Relaxed structures: P4/ncc Sr3SiO5(100) on Fd-3m C(100)

1 cell of Sr3SiO5(100) on 12 of C(100), with [010] along [010]; the film is strained by +3.1% and −1.0% in the plane and +0.1% along its normal. The learned potential PET-MAD placed the film on the substrate, for up to three pairs of terminations. DFT then relaxed up to 6 Å on each side of the interface, with the rest of the substrate held and the rest of the film rigid, and the same atoms of each slab alone.

The interface (192 C, 24 H, 60 O, 12 Si and 36 Sr atoms), relaxed in r2SCAN+rVV10:
324
Lattice="-5.0329 5.0329 0 -7.5494 -7.5494 0 0 0 50.4" pbc="T T F"
H -7.795 -6.29 7.002
H -10.311 -3.773 7.002
H -7.795 -3.773 7.002
H -5.279 -3.773 7.002
H -10.311 -1.257 7.002
H -7.795 -1.257 7.002
H -5.279 -1.257 7.002
H -2.762 -1.257 7.002
H -7.795 1.26 7.002
H -5.279 1.26 7.002
H -2.762 1.26 7.002
H -5.279 3.776 7.002
H -6.395 -6.294 7.767
H -8.911 -3.777 7.767
H -6.395 -3.777 7.767
H -3.878 -3.777 7.767
H -8.911 -1.261 7.767
H -6.395 -1.261 7.767
H -3.878 -1.261 7.767
H -1.362 -1.261 7.767
H -6.395 1.256 7.767
H -3.878 1.256 7.767
H -1.362 1.256 7.767
H -3.878 3.772 7.767
C -7.401 -6.29 8.019
C -9.917 -3.774 8.019
C -7.401 -3.774 8.019
C -4.884 -3.774 8.019
C -9.917 -1.257 8.019
C -7.401 -1.257 8.019
C -4.884 -1.257 8.019
C -2.368 -1.257 8.019
C -7.401 1.259 8.019
C -4.884 1.259 8.019
C -2.368 1.259 8.019
C -4.884 3.776 8.019
C -7.554 -5.032 8.854
C -5.038 -5.032 8.854
C -10.071 -2.516 8.854
C -7.554 -2.516 8.854
C -5.038 -2.516 8.854
C -2.522 -2.516 8.854
C -7.554 0.001 8.854
C -5.038 0.001 8.854
C -2.522 0.001 8.854
C -0.005 0.001 8.854
C -5.038 2.517 8.854
C -2.522 2.517 8.854
C -8.809 -5.032 9.753
C -6.293 -5.032 9.753
C -11.326 -2.516 9.753
C -8.809 -2.516 9.753
C -6.293 -2.516 9.753
C -3.776 -2.516 9.753
C -8.809 0 9.753
C -6.293 0 9.753
C -3.776 0 9.753
C -1.26 0 9.753
C -6.293 2.517 9.753
C -3.776 2.517 9.753
C -6.291 -6.291 10.636
C -8.807 -3.775 10.636
C -6.291 -3.775 10.636
C -3.774 -3.775 10.636
C -8.807 -1.258 10.636
C -6.291 -1.258 10.636
C -3.774 -1.258 10.636
C -1.258 -1.258 10.636
C -6.291 1.258 10.636
C -3.774 1.258 10.636
C -1.258 1.258 10.636
C -3.774 3.774 10.636
C -7.549 -6.291 11.524
C -10.066 -3.775 11.524
C -7.55 -3.775 11.524
C -5.033 -3.775 11.524
C -10.066 -1.259 11.524
C -7.55 -1.259 11.524
C -5.033 -1.259 11.524
C -2.516 -1.259 11.524
C -7.55 1.258 11.524
C -5.033 1.258 11.524
C -2.517 1.258 11.524
C -5.033 3.774 11.524
C -7.549 -5.033 12.41
C -5.033 -5.033 12.41
C -10.066 -2.516 12.41
C -7.549 -2.516 12.41
C -5.033 -2.516 12.41
C -2.516 -2.516 12.41
C -7.549 0 12.41
C -5.033 0 12.41
C -2.516 0 12.41
C 0 0 12.41
C -5.033 2.517 12.41
C -2.517 2.517 12.41
C -8.808 -5.033 13.3
C -6.291 -5.033 13.3
C -11.324 -2.516 13.3
C -8.808 -2.516 13.3
C -6.291 -2.516 13.3
C -3.775 -2.516 13.3
C -8.808 0 13.3
C -6.291 0 13.3
C -3.775 0 13.3
C -1.258 0 13.3
C -6.291 2.517 13.3
C -3.775 2.517 13.3
C -6.291 -6.291 14.189
C -8.808 -3.775 14.189
C -6.291 -3.775 14.189
C -3.775 -3.775 14.189
C -8.808 -1.258 14.189
C -6.291 -1.258 14.189
C -3.775 -1.258 14.189
C -1.258 -1.258 14.189
C -6.291 1.258 14.189
C -3.775 1.258 14.189
C -1.258 1.258 14.189
C -3.775 3.775 14.189
C -7.549 -6.291 15.079
C -10.066 -3.775 15.079
C -7.549 -3.775 15.079
C -5.033 -3.775 15.079
C -10.066 -1.258 15.079
C -7.549 -1.258 15.079
C -5.033 -1.258 15.079
C -2.516 -1.258 15.079
C -7.549 1.258 15.079
C -5.033 1.258 15.079
C -2.516 1.258 15.079
C -5.033 3.775 15.079
C -7.549 -5.033 15.969
C -5.033 -5.033 15.969
C -10.066 -2.516 15.969
C -7.549 -2.516 15.969
C -5.033 -2.516 15.969
C -2.516 -2.516 15.969
C -7.549 0 15.969
C -5.033 0 15.969
C -2.516 0 15.969
C 0 0 15.969
C -5.033 2.517 15.969
C -2.517 2.517 15.969
C -8.808 -5.033 16.858
C -6.291 -5.033 16.858
C -11.324 -2.516 16.858
C -8.808 -2.516 16.858
C -6.291 -2.516 16.858
C -3.775 -2.516 16.858
C -8.808 0 16.858
C -6.291 0 16.858
C -3.775 0 16.858
C -1.258 0 16.858
C -6.291 2.517 16.858
C -3.775 2.517 16.858
C -8.811 -3.776 17.73
C -3.784 -3.773 17.742
C -8.819 -1.256 17.735
C -6.276 -1.259 17.745
C -3.789 -1.257 17.746
C -6.278 1.259 17.742
C -1.26 1.258 17.735
C -6.285 3.773 17.74
C -11.331 -3.763 17.767
C -6.28 -3.789 17.76
C -11.32 -1.27 17.768
C -3.783 1.272 17.758
C -7.556 -6.329 18.645
C -7.553 -3.809 18.601
C -10.056 -3.733 18.635
C -7.547 -1.267 18.561
C -2.525 -1.248 18.569
C -7.548 1.261 18.567
C -2.518 1.298 18.606
C -5.026 -3.777 18.707
C -10.054 -1.25 18.692
C -5.032 -1.261 18.715
C -5.035 1.258 18.708
C -5.043 3.765 18.698
C -7.538 -2.532 19.401
C -2.524 -2.51 19.405
C -7.54 -0.004 19.395
C -2.533 0.019 19.407
C -7.576 -5.122 19.505
C -10.052 -4.934 19.505
C -10.029 -2.505 19.585
C -10.049 0.006 19.633
C -0.055 -0.012 19.585
C -5.058 2.51 19.632
C -5.033 -2.522 19.658
C -5.033 0.004 19.658
C -8.815 -5.032 20.448
C -8.709 -2.523 20.438
C -8.712 0.001 20.448
C -6.386 0 20.448
C -1.37 0.01 20.429
C -6.327 -5.088 20.515
C -11.284 -2.518 20.508
C -6.386 -2.536 20.451
C -3.688 -2.511 20.466
C -3.684 0.02 20.475
C -6.391 2.521 20.453
C -3.71 2.578 20.509
C -8.244 -3.793 21.123
C -6.854 -3.804 21.144
C -8.235 -1.263 21.1
C -1.816 -1.249 21.128
C -8.238 1.258 21.132
C -6.862 1.262 21.141
C -3.189 1.295 21.146
C -1.8 1.279 21.141
C -6.844 -1.272 21.155
C -3.208 -1.249 21.161
C -6.49 -6.311 21.288
C -3.894 3.786 21.317
Sr -11.69 -2.469 23.686
Sr -6.044 -0.4 23.693
O -9.871 -0.507 23.896
O -9.025 -3.099 23.999
O -4.16 1.314 24.024
O -6.728 2.224 24.074
Sr -6.695 -4.053 24.713
O -4.725 -1.93 24.837
Si -9.149 -1.678 24.786
Sr -2.646 -0.516 24.831
O -8.128 -6.101 24.895
Si -5.334 2.056 24.89
O -7.683 -1.213 25.325
O -4.873 3.495 25.483
Sr -9.949 -4.614 25.928
Sr -8.301 1.249 25.933
O -10.19 -1.994 26.018
O -5.707 0.982 26.075
Sr -7.452 -7.122 27.005
Sr -5.798 -1.292 26.995
O -5.467 -3.946 27.078
O -2.597 0.775 27.116
O -8.092 -4.04 27.529
O -2.695 -1.863 27.494
Si -6.614 -4.173 28.215
Si -2.829 -0.399 28.219
O -11.21 -3.781 28.332
Sr -9.217 -1.752 28.276
O -7.498 0.006 28.31
Sr -5.418 2.032 28.267
O -6.51 -5.658 28.919
O -4.312 -0.312 28.917
O -6.393 -2.98 29.325
O -1.65 -0.184 29.338
Sr -9.456 -5.12 29.523
Sr -3.768 -3.245 29.523
Sr -11.966 -2.596 30.389
Sr -6.278 -0.719 30.393
O -9.339 -2.861 30.588
O -6.537 1.895 30.577
O -9.213 -0.183 30.994
O -3.874 2.028 30.994
O -8.277 -5.853 31.684
Sr -6.546 -4.097 31.679
O -4.505 -2.079 31.684
Si -9.126 -1.663 31.684
Sr -2.774 -0.32 31.688
Si -5.354 2.114 31.684
O -7.647 -1.752 32.375
O -5.446 3.594 32.374
O -10.309 -1.88 32.792
O -5.563 0.915 32.781
Sr -10.054 -4.494 32.976
Sr -8.192 1.18 32.98
Sr -7.541 -7.017 33.844
Sr -5.681 -1.345 33.847
O -5.425 -3.959 34.029
O -2.617 0.794 34.041
O -8.087 -4.092 34.453
O -2.743 -1.884 34.452
Si -6.605 -4.178 35.139
O -11.23 -3.758 35.138
Sr -9.184 -1.744 35.142
Si -2.832 -0.402 35.139
O -7.454 0.017 35.138
Sr -5.415 2.034 35.136
O -6.51 -5.658 35.829
O -4.312 -0.312 35.827
O -6.393 -2.98 36.235
O -1.65 -0.184 36.248
Sr -9.456 -5.12 36.433
Sr -3.768 -3.245 36.433
Sr -11.966 -2.596 37.299
Sr -6.278 -0.719 37.303
O -9.339 -2.861 37.497
O -6.537 1.895 37.486
O -9.213 -0.183 37.904
O -3.874 2.028 37.904
O -8.241 -5.851 38.513
Sr -6.539 -4.115 38.513
O -4.504 -2.035 38.51
Sr -2.774 -0.33 38.524
Si -9.139 -1.669 38.603
Si -5.358 2.099 38.604
O -7.689 -1.803 39.354
O -5.498 3.547 39.357
O -10.313 -1.911 39.708
O -5.6 0.921 39.705
Sr -9.936 -4.592 39.832
Sr -8.285 1.301 39.834
O -5.567 -3.837 40.731
O -2.494 0.645 40.742
Sr -7.453 -7.11 40.879
Sr -5.77 -1.248 40.878
O -8.043 -4.69 41.531
O -3.355 -1.833 41.528
Si -6.557 -4.199 41.989
O -10.966 -3.948 42.012
Sr -9.011 -1.825 41.953
Si -2.856 -0.352 41.995
O -7.636 0.275 42.015
Sr -5.514 2.222 41.953
O -5.756 -5.345 42.839
O -6.689 -2.789 42.798
O -1.444 -0.494 42.797
O -3.999 0.447 42.851
Sr -9.675 -5.413 43.212
Sr -4.072 -3.466 43.213

The strained slab of P4/ncc Sr3SiO5(100) alone (60 O, 12 Si and 36 Sr atoms), relaxed in r2SCAN+rVV10:
108
Lattice="-5.0329 5.0329 0 -7.5494 -7.5494 0 0 0 33.6" pbc="T T F"
Sr -11.709 -2.274 7.025
Sr -6.109 -0.325 7.027
O -10.018 -0.404 7.337
O -4.236 1.365 7.339
O -9.07 -2.954 7.401
O -6.788 2.309 7.401
O -8.143 -6.009 8.211
O -4.812 -1.794 8.213
Si -9.219 -1.541 8.203
Si -5.374 2.163 8.202
Sr -6.758 -3.922 8.267
Sr -2.726 -0.412 8.27
O -7.745 -1.038 8.688
O -4.873 3.639 8.687
Sr -10.005 -4.489 9.33
Sr -8.322 1.377 9.336
O -10.224 -1.895 9.452
O -5.728 1.158 9.451
Sr -7.492 -7.041 10.38
Sr -5.848 -1.143 10.384
O -5.457 -3.831 10.505
O -2.633 0.897 10.508
O -8.082 -3.931 10.853
O -2.725 -1.728 10.851
Si -6.634 -4.067 11.608
Si -2.871 -0.282 11.609
O -11.266 -3.695 11.689
Sr -9.248 -1.626 11.688
O -7.534 0.123 11.688
Sr -5.457 2.134 11.683
O -6.553 -5.553 12.307
O -4.356 -0.207 12.304
O -6.437 -2.875 12.712
O -1.694 -0.079 12.726
Sr -9.5 -5.015 12.91
Sr -3.812 -3.14 12.911
Sr -12.01 -2.491 13.776
Sr -6.322 -0.614 13.781
O -9.383 -2.755 13.975
O -6.58 2 13.964
O -9.257 -0.078 14.381
O -3.918 2.133 14.381
O -8.321 -5.748 15.071
Sr -6.59 -3.991 15.066
O -4.548 -1.974 15.071
Si -9.17 -1.558 15.071
Sr -2.818 -0.215 15.076
Si -5.398 2.219 15.072
O -7.691 -1.647 15.762
O -5.49 3.699 15.762
O -10.353 -1.775 16.179
O -5.606 1.021 16.168
Sr -10.098 -4.389 16.363
Sr -8.235 1.285 16.367
Sr -7.585 -6.912 17.232
Sr -5.725 -1.24 17.234
O -5.469 -3.854 17.416
O -2.661 0.899 17.428
O -8.131 -3.987 17.84
O -2.787 -1.778 17.84
Si -6.649 -4.073 18.526
O -11.274 -3.653 18.525
Sr -9.228 -1.639 18.53
Si -2.876 -0.297 18.527
O -7.498 0.122 18.525
Sr -5.459 2.139 18.523
O -6.553 -5.553 19.216
O -4.356 -0.207 19.214
O -6.437 -2.875 19.622
O -1.694 -0.079 19.635
Sr -9.5 -5.015 19.82
Sr -3.812 -3.14 19.82
Sr -12.01 -2.491 20.686
Sr -6.322 -0.614 20.691
O -9.383 -2.755 20.885
O -6.58 2 20.874
O -9.257 -0.078 21.291
O -3.918 2.133 21.291
O -8.285 -5.746 21.9
Sr -6.583 -4.01 21.9
O -4.548 -1.93 21.898
Sr -2.818 -0.225 21.911
Si -9.183 -1.564 21.991
Si -5.402 2.204 21.991
O -7.733 -1.698 22.742
O -5.542 3.652 22.745
O -10.357 -1.805 23.096
O -5.644 1.026 23.093
Sr -9.98 -4.487 23.219
Sr -8.329 1.407 23.221
O -5.611 -3.732 24.119
O -2.538 0.75 24.13
Sr -7.497 -7.005 24.266
Sr -5.814 -1.143 24.265
O -8.087 -4.585 24.919
O -3.399 -1.728 24.915
Sr -9.055 -1.72 25.341
Sr -5.558 2.327 25.34
Si -6.601 -4.093 25.376
O -11.01 -3.843 25.399
Si -2.9 -0.247 25.383
O -7.68 0.38 25.402
O -5.8 -5.239 26.226
O -6.733 -2.684 26.186
O -1.488 -0.389 26.184
O -4.043 0.552 26.238
Sr -9.719 -5.307 26.599
Sr -4.116 -3.361 26.6
